Relaxed structures from a DFT study of Sr in place of Hf at the 180° domain wall on (010) in polar orthorhombic (Pca21) Hf0.5Zr0.5O2

They can include metastable forms and reference structures, such as a clean host or a free molecule. Learned potentials proposed many of the starting structures, and made any amorphous part.

The defect with the wall at one place (Hf35O144SrZr36, charge -2), relaxed in r2SCAN+rVV10:
216
Lattice="5.0629 5.2509 0 -5.0629 5.2509 0 -0.0001 0.0004 45.5355" pbc="T T T"
O -1.331 1.579 -0.001
O 1.242 3.776 0.03
O -3.88 6.324 0.035
O 1.183 6.324 0.035
O -1.332 6.83 -0.001
O 1.242 9.027 0.031
O -1.267 4.124 0.059
O 3.796 4.124 0.06
Hf -0.002 2.566 1.208
Zr -2.495 5.362 1.227
Zr 2.568 5.363 1.227
Hf -0.002 7.817 1.208
O 1.732 1.968 2.251
O -0.794 6.068 2.287
O 4.269 6.068 2.287
O 1.733 7.219 2.251
O -0.845 3.468 2.821
O -0.845 8.719 2.821
O -3.38 4.566 2.864
O 1.683 4.566 2.864
Zr -2.577 2.809 3.885
Zr 2.486 2.809 3.885
Hf -0.047 5.148 3.902
Hf -0.047 10.399 3.902
O -1.286 1.474 4.903
O -3.833 6.488 4.901
O 1.23 6.488 4.901
O -1.286 6.725 4.903
O 1.233 3.87 5.258
O -1.282 4.091 5.257
O 3.781 4.091 5.257
O 1.233 9.121 5.258
Hf -0.029 2.51 6.252
Zr -2.559 5.448 6.259
Zr 2.504 5.448 6.259
Hf -0.029 7.761 6.252
O 1.784 1.988 7.239
O 1.784 7.239 7.239
O -0.737 0.77 7.266
O -0.737 6.021 7.266
O -0.739 3.398 7.923
O -3.28 4.611 7.95
O 1.783 4.61 7.949
O -0.739 8.649 7.923
Zr -2.556 2.82 8.941
Zr 2.507 2.821 8.941
Hf -0.027 5.136 8.947
Hf -0.027 10.387 8.947
O -1.272 1.465 9.931
O -3.82 6.493 9.931
O 1.243 6.493 9.931
O -1.272 6.716 9.931
O 1.232 3.863 10.288
O -1.284 4.096 10.286
O 3.779 4.096 10.286
O 1.232 9.114 10.288
Hf -0.037 2.519 11.298
Zr -2.567 5.434 11.315
Zr 2.496 5.434 11.315
Hf -0.037 7.77 11.297
O 1.701 1.942 12.323
O 1.701 7.193 12.323
O -0.825 6.084 12.363
O 4.237 6.084 12.364
O -0.783 3.44 12.904
O -3.32 4.588 12.939
O 1.742 4.588 12.939
O -0.784 8.692 12.903
Zr -2.483 2.735 13.974
Zr 2.579 2.736 13.974
Hf 0.009 5.188 13.991
Hf 0.01 10.438 13.991
O -1.233 1.503 15.121
O -1.233 6.754 15.118
O 1.189 3.693 15.158
O -1.326 4.205 15.194
O 3.737 4.206 15.193
O -3.787 6.392 15.15
O 1.276 6.391 15.15
O 1.189 8.943 15.157
Hf -0.083 2.679 16.42
Hf -0.083 7.929 16.419
Zr -2.671 5.168 16.456
Zr 2.394 5.168 16.457
O -1.78 3.319 17.417
O -1.781 8.569 17.413
O 0.751 4.396 17.467
O 0.747 9.649 17.463
O 0.919 1.714 17.895
O -1.611 6.003 17.949
O 0.921 6.964 17.893
O 3.453 6.001 17.952
Hf 0.031 0.102 19.103
Hf 0.03 5.355 19.102
Zr -2.5 7.7 19.082
Zr 2.565 7.695 19.083
O -1.272 4.035 20.043
O 3.788 4.035 20.038
O 1.246 9.008 20.04
O 1.245 3.762 20.053
O -1.222 1.385 20.397
O -3.767 6.413 20.383
O 1.296 6.405 20.383
O -1.222 6.64 20.388
Hf 0.017 2.746 21.457
Zr -2.524 5.053 21.468
Zr 2.547 5.052 21.472
Hf 0.018 7.998 21.456
O -1.808 3.251 22.367
O 0.722 4.49 22.414
O -1.807 8.498 22.366
O 0.691 9.768 22.367
O 0.767 1.848 23.073
O -1.737 5.899 23.096
O 3.318 5.881 23.117
O 0.787 7.083 23.054
Zr -2.46 7.677 24.149
Zr 2.626 7.661 24.146
Hf 0.089 0.111 24.166
Hf 0.076 5.39 24.155
O 1.342 9.06 24.908
O -1.187 3.97 25.04
O 1.329 3.834 25.067
O -1.193 9.211 25.056
O -3.7 6.465 25.432
O -1.167 1.325 25.509
O 1.338 6.484 25.47
O -1.177 6.606 25.455
Hf 0.074 2.776 26.488
Zr -2.43 5.029 26.485
Zr 2.569 5.046 26.506
Hf 0.074 8.03 26.471
O -4.23 4.5 27.162
O -1.761 3.241 27.445
O 0.632 4.618 27.36
O -1.721 8.585 27.472
O 0.876 2.057 28.104
O -1.809 5.884 28.219
O 2.923 5.924 28.223
O 0.607 7.26 28.265
Sr 0.044 0.064 29.128
Hf 0.07 5.403 29.177
Zr -2.461 7.67 29.224
Zr 2.567 7.679 29.232
O 1.283 3.88 30.135
O -1.195 3.989 30.165
O -1.303 9.092 30.325
O 1.386 8.965 30.357
O 1.275 6.423 30.594
O -1.181 6.537 30.596
O -1.3 1.422 30.688
O -3.666 6.606 30.741
Hf 0.053 2.768 31.514
Zr -2.493 5.054 31.537
Zr 2.576 5.052 31.532
Hf 0.026 7.979 31.557
O -1.75 3.316 32.612
O -4.343 4.511 32.605
O 0.752 4.496 32.586
O -1.763 8.537 32.655
O 0.658 1.909 33.329
O -1.819 5.891 33.317
O 3.222 5.883 33.33
O 0.713 7.127 33.298
Hf -0.009 0.139 34.232
Hf 0.005 5.38 34.228
Zr -2.545 7.676 34.24
Zr 2.55 7.685 34.221
O 1.275 3.821 35.28
O -1.234 4.005 35.285
O 3.825 4.007 35.297
O 1.28 9.062 35.273
O -1.288 1.39 35.675
O -3.836 6.424 35.679
O 1.229 6.428 35.665
O -1.282 6.631 35.666
Hf 0.004 2.756 36.584
Zr -2.529 5.06 36.586
Zr 2.532 5.067 36.587
Hf 0.005 8.007 36.577
O -1.801 3.285 37.634
O -1.804 8.534 37.634
O 0.719 4.477 37.662
O 0.721 9.726 37.661
O 0.669 1.877 38.322
O -1.85 5.891 38.345
O 3.215 5.891 38.348
O 0.673 7.126 38.318
Hf -0.032 0.127 39.278
Hf -0.034 5.38 39.278
Zr -2.567 7.689 39.268
Zr 2.495 7.688 39.269
O 1.242 3.794 40.337
O -1.273 4.022 40.333
O 3.79 4.022 40.333
O 1.242 9.044 40.337
O -1.315 1.415 40.682
O -3.861 6.397 40.678
O 1.202 6.398 40.677
O -1.315 6.666 40.681
Hf -0.014 2.738 41.632
Hf -0.015 7.989 41.633
Zr -2.546 5.081 41.651
Zr 2.517 5.081 41.651
O -1.68 3.366 42.756
O 0.85 4.369 42.81
O -1.68 8.617 42.756
O 0.85 9.619 42.81
O 0.713 1.796 43.271
O -1.815 5.939 43.316
O 3.247 5.939 43.317
O 0.714 7.046 43.271
Zr 2.377 2.542 44.288
Hf -0.105 5.318 44.32
Hf 4.958 5.318 44.32
Zr 2.377 7.793 44.288

The defect with the wall at one place (Hf35O144SrZr36, charge -2), relaxed in r2SCAN+rVV10:
216
Lattice="5.0629 5.2509 0 -5.0629 5.2509 0 -0.0001 0.0004 45.5355" pbc="T T T"
Hf 0.038 2.568 1.22
Hf 0.037 7.818 1.22
Zr -2.444 5.332 1.254
Zr 2.62 5.332 1.254
O 1.737 1.928 2.213
O 1.736 7.178 2.216
O -0.789 0.841 2.259
O -0.793 6.095 2.263
O -0.961 3.526 2.697
O -0.959 8.777 2.7
O -3.492 4.497 2.756
O 1.571 4.495 2.752
Zr -2.61 2.8 3.884
Zr 2.455 2.795 3.884
Hf -0.076 5.139 3.902
Hf -0.077 10.391 3.903
O -1.292 1.484 4.839
O -3.833 6.459 4.838
O 1.227 6.459 4.843
O -1.291 6.73 4.852
O 1.175 3.854 5.188
O -1.341 4.087 5.184
O 3.722 4.08 5.184
O 1.176 9.108 5.197
Hf -0.063 2.494 6.255
Zr -2.592 5.44 6.272
Zr 2.478 5.44 6.268
Hf -0.063 7.746 6.257
O 1.762 1.994 7.166
O -0.766 6.001 7.214
O 4.326 5.975 7.167
O 1.763 7.241 7.167
O -0.832 3.409 7.854
O -3.362 4.611 7.918
O 1.692 4.593 7.896
O -0.811 8.643 7.873
Zr -2.671 2.83 8.946
Zr 2.415 2.815 8.949
Hf -0.12 5.102 8.955
Hf 4.93 5.13 8.966
O 3.675 6.681 9.708
O 1.142 6.522 9.839
O 1.148 1.281 9.857
O -1.374 6.657 9.866
O 3.655 4.027 10.232
O 1.132 3.886 10.255
O -1.383 4.008 10.271
O 1.123 9.167 10.31
Hf -0.118 2.461 11.272
Zr -2.613 5.446 11.306
Zr 2.385 5.463 11.284
Hf -0.119 7.717 11.288
O 4.184 5.993 11.964
O -0.676 5.874 12.159
O 1.717 7.252 12.246
O 1.677 1.906 12.273
O -0.922 8.436 12.903
O -2.965 4.571 13.025
O 1.764 4.609 13.019
O -0.651 3.231 13.066
Sr 4.974 5.179 13.928
Zr -2.612 2.813 14.031
Zr 2.416 2.824 14.024
Hf -0.116 5.09 13.977
O -1.329 6.613 14.934
O 1.149 6.504 14.965
O 1.257 1.402 15.126
O -1.431 1.529 15.157
O 1.136 3.956 15.396
O -1.32 4.07 15.396
O 3.621 3.889 15.54
O 1.254 9.072 15.488
Zr -2.621 5.442 16.331
Zr 2.447 5.44 16.336
Hf -0.099 7.726 16.314
Hf -0.072 2.515 16.358
O -0.797 5.999 17.385
O 4.297 5.985 17.405
O 1.705 7.179 17.411
O 1.719 1.959 17.455
O -0.758 3.368 18.099
O -3.268 4.613 18.131
O 1.773 4.604 18.117
O -0.704 8.587 18.129
Zr -2.596 2.811 19.021
Zr 2.498 2.821 19.039
Hf -0.051 5.117 19.029
Hf -0.037 10.358 19.032
O 1.191 1.24 20.097
O -1.327 1.435 20.074
O 1.188 6.492 20.085
O -1.321 6.677 20.08
O 1.236 3.866 20.466
O -1.275 4.07 20.466
O 3.79 4.074 20.48
O 1.242 9.108 20.475
Hf -0.052 2.492 21.377
Zr -2.579 5.431 21.387
Zr 2.483 5.438 21.385
Hf -0.05 7.743 21.384
O 1.757 1.965 22.434
O 1.754 7.214 22.434
O -0.766 6.023 22.463
O 4.295 6.025 22.462
O -0.72 3.374 23.118
O -3.262 4.609 23.148
O 1.803 4.609 23.146
O -0.716 8.623 23.123
Zr -2.542 2.812 24.068
Zr 2.52 2.812 24.068
Hf -0.013 5.121 24.078
Hf -0.015 10.374 24.078
O -1.29 1.458 25.137
O -3.838 6.479 25.134
O 1.226 6.48 25.133
O -1.29 6.708 25.137
O 1.268 3.836 25.481
O -1.249 4.104 25.477
O 3.814 4.105 25.479
O 1.268 9.087 25.482
Hf -0.033 2.514 26.433
Hf -0.034 7.765 26.433
Zr -2.564 5.421 26.451
Zr 2.499 5.421 26.451
O 1.634 1.887 27.556
O -0.897 6.135 27.61
O 4.165 6.135 27.61
O 1.633 7.138 27.556
O -0.761 3.457 28.073
O -3.296 4.565 28.116
O 1.767 4.564 28.116
O -0.761 8.708 28.073
Zr -2.427 2.713 29.088
Hf 0.057 5.188 29.12
Zr -2.427 7.964 29.088
Hf 0.057 10.439 29.12
O 1.284 3.678 30.335
O 1.284 8.929 30.336
O -1.29 1.48 30.367
O -1.232 4.184 30.37
O 3.831 4.184 30.37
O -3.843 6.384 30.393
O 1.22 6.384 30.393
O -1.29 6.731 30.367
Hf -0.047 2.692 31.544
Hf -0.047 7.943 31.544
Zr -2.616 5.147 31.563
Zr 2.447 5.147 31.562
O -1.78 3.291 32.587
O 0.746 4.442 32.622
O -1.781 8.542 32.587
O 0.746 9.693 32.623
O 0.796 1.791 33.156
O -1.732 5.944 33.199
O 3.331 5.944 33.2
O 0.796 7.042 33.156
Hf -0.002 0.111 34.237
Hf -0.002 5.362 34.237
Zr -2.536 7.701 34.22
Zr 2.527 7.701 34.22
O 1.236 3.785 35.239
O -1.279 4.023 35.237
O 3.783 4.023 35.237
O 1.237 9.036 35.239
O -1.282 1.39 35.593
O -3.83 6.419 35.593
O 1.233 6.419 35.593
O -1.282 6.641 35.593
Hf -0.02 2.749 36.588
Zr -2.553 5.062 36.594
Zr 2.51 5.062 36.594
Hf -0.02 8 36.588
O -1.833 3.272 37.575
O 0.688 4.489 37.602
O -1.833 8.523 37.575
O 0.688 9.74 37.602
O 0.69 1.861 38.259
O -1.831 5.9 38.285
O 3.232 5.9 38.285
O 0.69 7.112 38.259
Hf -0.023 0.123 39.282
Hf -0.023 5.374 39.282
Zr -2.556 7.689 39.276
Zr 2.507 7.689 39.276
O 1.222 3.792 40.267
O -1.292 4.017 40.266
O 3.771 4.016 40.266
O 1.222 9.043 40.267
O -1.281 1.396 40.623
O -3.828 6.412 40.621
O 1.235 6.413 40.621
O -1.281 6.647 40.623
Hf -0.012 2.738 41.634
Hf -0.012 7.989 41.634
Zr -2.545 5.075 41.651
Zr 2.518 5.075 41.651
O -1.75 3.315 42.659
O 0.778 4.423 42.7
O -1.75 8.566 42.659
O 0.778 9.674 42.701
O 0.735 1.816 43.239
O 0.735 7.067 43.24
O -1.79 5.919 43.274
O 3.272 5.919 43.274
Hf -0.059 0.067 44.327
Hf -0.059 5.317 44.327
Zr -2.626 7.77 44.31
Zr 2.436 7.771 44.31
O -1.238 1.56 45.494
O 1.187 3.75 45.458
O -1.322 4.11 45.485
O 3.741 4.109 45.485
O -3.785 6.298 45.526
O 1.278 6.298 45.528
O -1.238 6.809 45.495
O 1.188 9.001 45.461

The defect with the wall at one place (Hf35O144SrZr36, charge -2), relaxed in r2SCAN+rVV10:
216
Lattice="5.0629 5.2509 0 -5.0629 5.2509 0 -0.0001 0.0004 45.5355" pbc="T T T"
O -1.267 4.108 0.014
O 3.796 4.108 0.014
O -3.821 6.316 0.018
O 1.242 6.316 0.018
Hf 0.04 2.561 1.209
Zr -2.451 5.35 1.233
Zr 2.612 5.35 1.233
Hf 0.04 7.812 1.209
O 1.767 1.958 2.232
O 1.767 7.209 2.232
O -0.76 0.816 2.27
O -0.76 6.067 2.27
O -0.844 3.48 2.779
O -3.378 4.544 2.827
O 1.685 4.544 2.827
O -0.844 8.731 2.779
Zr -2.551 2.801 3.884
Zr 2.512 2.801 3.884
Hf -0.022 5.142 3.901
Hf -0.021 10.393 3.901
O -1.248 1.474 4.88
O -3.795 6.475 4.877
O 1.268 6.475 4.877
O -1.248 6.724 4.88
O 1.25 3.861 5.23
O -1.265 4.085 5.228
O 3.798 4.085 5.228
O 1.25 9.112 5.23
Hf 0 2.502 6.252
Zr -2.53 5.441 6.261
Zr 2.532 5.441 6.26
Hf 0 7.753 6.252
O -0.709 0.76 7.242
O 1.812 1.983 7.216
O -0.709 6.01 7.242
O 1.812 7.234 7.216
O -0.727 3.397 7.896
O -3.269 4.597 7.922
O 1.793 4.598 7.922
O -0.728 8.649 7.895
Zr -2.537 2.811 8.942
Zr 2.525 2.812 8.942
Hf -0.008 5.131 8.947
Hf -0.008 10.381 8.946
O -1.241 1.462 9.909
O -3.79 6.484 9.906
O 1.274 6.482 9.907
O -1.241 6.715 9.905
O 1.241 3.858 10.263
O -1.274 4.089 10.261
O 3.788 4.09 10.26
O 1.241 9.107 10.261
Hf -0.016 2.515 11.301
Zr -2.546 5.428 11.317
Zr 2.516 5.426 11.32
Hf -0.017 7.766 11.3
O 1.731 1.944 12.295
O -0.795 6.069 12.333
O 4.263 6.073 12.341
O 1.728 7.192 12.299
O -0.78 3.438 12.885
O -3.322 4.577 12.911
O 1.74 4.578 12.918
O -0.786 8.691 12.879
Zr -2.477 2.731 13.978
Zr 2.577 2.737 13.982
Hf 0.013 5.188 13.994
Hf 0.015 10.432 13.993
O -1.194 1.513 15.096
O -3.743 6.385 15.104
O 1.316 6.378 15.119
O -1.191 6.77 15.079
O 1.175 8.932 15.13
O 1.171 3.692 15.151
O -1.345 4.218 15.172
O 3.715 4.216 15.168
Hf -0.088 2.683 16.43
Hf -0.081 7.93 16.425
Zr -2.683 5.17 16.467
Zr 2.388 5.165 16.475
O -1.793 3.323 17.392
O -1.789 8.569 17.386
O 0.708 9.672 17.401
O 0.749 4.385 17.473
O 0.952 1.698 17.858
O -1.572 6.015 17.927
O 0.964 6.941 17.858
O 3.482 5.998 17.95
Hf 0.067 0.092 19.116
Hf 0.053 5.376 19.111
Zr -2.48 7.699 19.082
Zr 2.609 7.676 19.086
O 1.289 9.011 19.886
O -1.231 4.011 20.014
O 3.825 4.001 20.029
O 1.29 3.798 20.05
O -3.729 6.443 20.343
O -1.196 1.351 20.438
O 1.308 6.461 20.397
O -1.206 6.635 20.386
Hf 0.043 8.033 21.435
Hf 0.036 2.778 21.454
Zr -2.466 5.051 21.452
Zr 2.536 5.051 21.47
O -4.254 4.507 22.126
O 0.619 4.618 22.333
O -1.78 3.26 22.414
O -1.734 8.598 22.444
O 0.876 2.046 23.041
O -1.814 5.898 23.172
O 2.926 5.943 23.169
O 0.603 7.261 23.217
Sr 0.027 0.069 24.093
Hf 0.053 5.407 24.142
Zr -2.476 7.678 24.188
Zr 2.552 7.687 24.194
O 1.266 3.881 25.094
O -1.212 3.997 25.128
O 1.369 8.969 25.32
O -1.319 9.099 25.289
O -1.315 1.429 25.649
O 1.261 6.426 25.553
O -1.196 6.545 25.555
O -3.681 6.61 25.699
Hf 0.039 2.772 26.479
Zr -2.507 5.059 26.502
Zr 2.562 5.058 26.497
Hf 0.012 7.984 26.522
O 0.737 4.502 27.544
O -1.765 3.319 27.572
O -1.778 8.539 27.615
O 0.706 9.768 27.565
O 0.651 1.913 28.291
O -1.826 5.895 28.278
O 3.215 5.886 28.292
O 0.705 7.132 28.26
Hf -0.012 0.144 29.198
Hf 0.001 5.385 29.193
Zr -2.548 7.678 29.205
Zr 2.546 7.688 29.186
O 1.27 3.827 30.236
O -1.239 4.005 30.242
O 1.276 9.068 30.23
O 3.821 4.006 30.254
O -1.288 1.388 30.637
O -3.836 6.432 30.642
O 1.229 6.436 30.627
O -1.282 6.629 30.628
Hf 0.002 2.761 31.547
Zr -2.532 5.06 31.548
Zr 2.53 5.067 31.549
Hf 0.003 8.011 31.539
O -1.821 3.276 32.58
O 0.698 4.492 32.607
O -1.824 8.525 32.58
O 0.701 9.74 32.607
O 0.667 1.887 33.291
O -1.852 5.884 33.315
O 3.212 5.884 33.317
O 0.671 7.136 33.286
Hf -0.015 0.136 34.244
Hf -0.016 5.389 34.245
Zr -2.548 7.682 34.234
Zr 2.515 7.681 34.235
O 1.256 3.816 35.264
O -1.26 3.999 35.261
O 3.803 3.999 35.261
O 1.256 9.066 35.264
O -1.29 1.38 35.655
O -3.837 6.433 35.653
O 1.226 6.434 35.652
O -1.29 6.632 35.654
Hf -0.009 2.757 36.585
Zr -2.541 5.061 36.59
Zr 2.522 5.061 36.589
Hf -0.009 8.008 36.586
O -1.824 3.279 37.608
O 0.696 4.489 37.634
O -1.824 8.53 37.608
O 0.697 9.74 37.634
O 0.671 1.879 38.303
O -1.85 5.891 38.329
O 3.213 5.891 38.329
O 0.671 7.13 38.303
Hf -0.027 0.13 39.282
Hf -0.026 5.381 39.282
Zr -2.559 7.688 39.274
Zr 2.504 7.688 39.274
O 1.241 3.799 40.306
O -1.274 4.016 40.304
O 3.789 4.016 40.304
O 1.241 9.05 40.306
O -1.294 1.405 40.661
O -3.841 6.409 40.658
O 1.222 6.409 40.658
O -1.294 6.655 40.661
Hf -0.004 2.74 41.632
Zr -2.537 5.079 41.649
Zr 2.526 5.079 41.649
Hf -0.004 7.991 41.631
O -1.71 3.337 42.708
O -1.71 8.588 42.708
O 0.819 4.4 42.756
O 0.819 9.651 42.756
O 0.73 1.815 43.266
O -1.797 5.922 43.305
O 3.266 5.922 43.305
O 0.73 7.066 43.266
Hf -0.068 0.07 44.324
Zr 2.422 2.53 44.3
Hf -0.068 5.321 44.324
Zr 2.422 7.781 44.299
O -1.273 1.565 45.517
O 1.243 3.773 45.523
O -1.273 6.816 45.517
O 1.243 9.024 45.523

The defect with the wall at one place (Hf35O144SrZr36, charge -2), relaxed in r2SCAN+rVV10:
216
Lattice="5.0629 5.2509 0 -5.0629 5.2509 0 -0.0001 0.0004 45.5355" pbc="T T T"
O -1.278 4.104 0.025
O 3.785 4.104 0.025
O -3.84 6.312 0.023
O 1.223 6.312 0.023
Hf 0.027 2.558 1.209
Zr -2.461 5.353 1.233
Zr 2.602 5.353 1.233
Hf 0.027 7.809 1.209
O 1.763 1.967 2.232
O 1.763 7.218 2.232
O -0.766 0.816 2.273
O -0.766 6.067 2.273
O -0.837 3.48 2.789
O -3.372 4.552 2.837
O 1.691 4.552 2.837
O -0.837 8.731 2.789
Zr -2.548 2.805 3.885
Zr 2.515 2.805 3.885
Hf -0.018 5.147 3.904
Hf -0.018 10.398 3.904
O -1.242 1.478 4.883
O -3.789 6.483 4.88
O 1.274 6.483 4.88
O -1.242 6.729 4.883
O 1.259 3.871 5.237
O -1.256 4.088 5.236
O 3.806 4.088 5.236
O 1.259 9.122 5.237
Hf 0.013 2.506 6.254
Zr -2.518 5.452 6.261
Zr 2.545 5.452 6.261
Hf 0.013 7.757 6.254
O -0.682 0.76 7.24
O 1.839 1.998 7.213
O -0.682 6.011 7.24
O 1.839 7.249 7.214
O -0.697 3.401 7.909
O -3.24 4.61 7.934
O 1.822 4.61 7.934
O -0.697 8.652 7.908
Zr -2.518 2.828 8.946
Zr 2.545 2.828 8.946
Hf 0.012 5.134 8.952
Hf 0.012 10.385 8.952
O -1.221 1.459 9.893
O -3.768 6.509 9.89
O 1.296 6.508 9.892
O -1.22 6.71 9.893
O 1.27 3.891 10.28
O -1.247 4.078 10.278
O 3.815 4.078 10.277
O 1.27 9.142 10.28
Hf 0.026 2.506 11.295
Zr -2.505 5.461 11.304
Zr 2.558 5.46 11.304
Hf 0.026 7.756 11.295
O 1.858 2.005 12.234
O 1.856 7.254 12.238
O -0.664 0.761 12.261
O -0.666 6.013 12.265
O -0.68 3.406 12.933
O -0.68 8.657 12.931
O -3.223 4.615 12.96
O 1.838 4.613 12.96
Zr -2.499 2.826 13.99
Zr 2.564 2.826 13.99
Hf 0.033 5.143 13.994
Hf 0.031 10.395 13.994
O -1.195 1.478 14.925
O -3.741 6.503 14.929
O 1.324 6.495 14.938
O -1.19 6.728 14.936
O 1.278 3.878 15.3
O -1.239 4.1 15.294
O 3.821 4.097 15.285
O 1.276 9.126 15.296
Hf 0.027 2.527 16.352
Zr 2.567 5.436 16.367
Zr -2.495 5.453 16.364
Hf 0.032 7.772 16.351
O -0.714 0.809 17.317
O 1.798 1.976 17.313
O 1.796 7.209 17.328
O -0.726 6.071 17.371
O -0.737 3.473 17.927
O -3.264 4.574 17.936
O -0.755 8.714 17.902
O 1.784 4.598 17.972
Zr -2.454 2.767 19.028
Zr 2.619 2.76 19.038
Hf 0.058 10.43 19.023
Hf 0.06 5.17 19.06
O -1.034 1.579 19.985
O -3.6 6.351 20.034
O -1.075 6.803 20.087
O 1.209 3.703 20.228
O 3.751 4.224 20.23
O 1.422 6.383 20.152
O 1.164 8.949 20.164
O -1.295 4.186 20.313
Hf -0.057 2.666 21.539
Zr 2.497 5.237 21.519
Zr -2.578 5.314 21.504
Hf 0.025 7.869 21.557
O 3.644 6.54 22.549
O 1.3 1.618 22.644
O -3.659 4.011 22.597
O 1.237 4.234 22.715
O -1.29 6.313 22.73
O -1.34 8.88 22.668
O -1.154 3.735 22.887
O 1.136 6.771 22.899
Sr -0.013 0.05 24.02
Zr -2.509 2.626 24.009
Hf -0.022 5.272 24.058
Zr -2.524 7.857 24.067
O 1.158 3.757 25.162
O 3.655 3.978 25.315
O -1.295 4.147 25.307
O -1.311 6.676 25.305
O 1.293 8.891 25.301
O -1.438 1.513 25.463
O 1.116 6.328 25.496
O -3.792 6.562 25.622
Hf -0.083 2.725 26.49
Zr -2.66 5.098 26.514
Zr 2.431 5.088 26.497
Hf -0.089 7.935 26.471
O -1.834 3.295 27.606
O 0.702 4.432 27.593
O -1.829 8.508 27.601
O 0.645 9.713 27.567
O -1.85 5.903 28.22
O 3.193 5.887 28.237
O 0.663 7.079 28.2
O 0.619 1.849 28.256
Hf -0.084 0.108 29.188
Hf -0.074 5.358 29.18
Zr -2.623 7.678 29.179
Zr 2.459 7.671 29.173
O 1.196 3.791 30.247
O -1.315 3.998 30.246
O 3.74 3.996 30.25
O 1.195 9.037 30.229
O -3.917 6.398 30.629
O 1.143 6.402 30.612
O -1.368 6.622 30.606
O 3.694 6.62 30.617
Hf -0.076 2.733 31.54
Zr -2.607 5.046 31.543
Zr 2.452 5.048 31.547
Hf -0.076 7.985 31.534
O -1.887 3.256 32.578
O 0.634 4.464 32.61
O -1.886 8.508 32.58
O 0.635 9.714 32.606
O 0.609 1.863 33.283
O -1.909 5.866 33.306
O 3.154 5.865 33.31
O 0.613 7.112 33.276
Hf -0.075 0.116 34.238
Hf -0.076 5.369 34.24
Zr -2.609 7.662 34.229
Zr 2.454 7.661 34.23
O 1.2 3.796 35.264
O -1.317 3.981 35.26
O 3.746 3.981 35.261
O 1.2 9.046 35.263
O -3.895 6.412 35.649
O 1.167 6.413 35.648
O -1.348 6.615 35.651
O 3.715 6.615 35.652
Hf -0.062 2.738 36.582
Zr -2.595 5.044 36.587
Zr 2.468 5.045 36.587
Hf -0.063 7.989 36.582
O -1.871 3.264 37.608
O 0.649 4.47 37.634
O -1.87 8.515 37.608
O 0.649 9.72 37.634
O 0.628 1.863 38.301
O -1.893 5.874 38.327
O 3.17 5.874 38.328
O 0.628 7.114 38.301
Hf -0.068 0.115 39.279
Hf -0.067 5.366 39.279
Zr -2.6 7.671 39.272
Zr 2.463 7.671 39.272
O 1.205 3.784 40.307
O -1.31 4.002 40.306
O 3.753 4.002 40.306
O 1.205 9.035 40.307
O -1.332 1.392 40.662
O -3.879 6.392 40.658
O 1.184 6.392 40.658
O -1.332 6.643 40.661
Hf -0.036 2.725 41.63
Zr -2.569 5.067 41.65
Zr 2.494 5.067 41.65
Hf -0.036 7.976 41.63
O -1.737 3.326 42.71
O -1.737 8.577 42.71
O 0.791 4.385 42.759
O 0.791 9.636 42.759
O 0.709 1.802 43.265
O -1.82 5.908 43.307
O 3.242 5.908 43.307
O 0.709 7.053 43.265
Zr 2.398 2.521 44.298
Hf -0.087 5.314 44.325
Hf 4.976 5.314 44.325
Zr 2.398 7.772 44.298
O -1.29 1.562 45.517
O 1.23 3.77 45.523
O -1.29 6.813 45.517
O 1.23 9.021 45.523
